Relaxed structures from a DFT study of gaseous Si(NiPr2); name: (diisopropylamido)silicon

They can include metastable forms and fragments. An ion may have rearranged or come apart. Learned potentials proposed many of the starting structures.

The neutral form of Si(NiPr2) (6 C, 14 H, 1 N and 1 Si atoms, doublet), relaxed in ωB97X-D3(BJ):
22
pbc="F F F"
Si -0.345 2.588 0.169
C 2.141 -0.29 0.398
C 0.938 0.329 1.113
C 0.27 -0.647 2.084
N -0.032 0.912 0.161
C -0.683 -0.042 -0.767
C -0.327 0.276 -2.219
C -2.195 -0.076 -0.545
H 1.851 -1.158 -0.216
H 2.884 -0.638 1.133
H 2.623 0.451 -0.258
H 1.307 1.185 1.704
H -0.126 -1.535 1.566
H 0.997 -0.998 2.833
H -0.562 -0.157 2.612
H -0.289 -1.045 -0.537
H 0.764 0.275 -2.363
H -0.708 1.274 -2.494
H -0.771 -0.464 -2.904
H -2.431 -0.328 0.5
H -2.635 0.91 -0.768
H -2.672 -0.822 -1.201

The cation of Si(NiPr2) (6 C, 14 H, 1 N and 1 Si atoms, charge +1, singlet), relaxed in ωB97X-D3(BJ):
22
pbc="F F F"
Si 0.94 -1.654 -1.176
C 1.02 0.87 -2.181
C 0.279 0.947 -0.847
C 0.93 1.918 0.13
N 0.245 -0.43 -0.306
C -0.394 -0.743 0.992
C -1.851 -0.298 1.022
C -0.236 -2.248 1.2
H 0.523 0.176 -2.89
H 1.046 1.845 -2.688
H 2.075 0.567 -2.037
H -0.764 1.25 -1.035
H 0.362 1.998 1.068
H 0.966 2.922 -0.319
H 1.96 1.607 0.366
H 0.174 -0.213 1.773
H -2.427 -0.784 0.219
H -1.948 0.792 0.915
H -2.301 -0.576 1.987
H 0.83 -2.556 1.2
H -0.791 -2.821 0.432
H -0.637 -2.568 2.172

The anion of Si(NiPr2) (6 C, 14 H, 1 N and 1 Si atoms, charge -1, triplet), relaxed in ωB97X-D3(BJ):
22
pbc="F F F"
Si -0.396 2.667 0.195
C 2.149 -0.257 0.424
C 0.905 0.339 1.104
C 0.273 -0.658 2.09
N -0.052 0.887 0.16
C -0.67 -0.051 -0.766
C -0.319 0.275 -2.225
C -2.192 -0.12 -0.573
H 1.891 -1.131 -0.199
H 2.896 -0.588 1.168
H 2.613 0.502 -0.227
H 1.249 1.204 1.7
H -0.103 -1.557 1.571
H 1.004 -0.993 2.848
H -0.575 -0.18 2.605
H -0.274 -1.064 -0.559
H 0.773 0.254 -2.37
H -0.665 1.293 -2.469
H -0.786 -0.442 -2.926
H -2.433 -0.421 0.459
H -2.629 0.879 -0.736
H -2.66 -0.837 -1.273
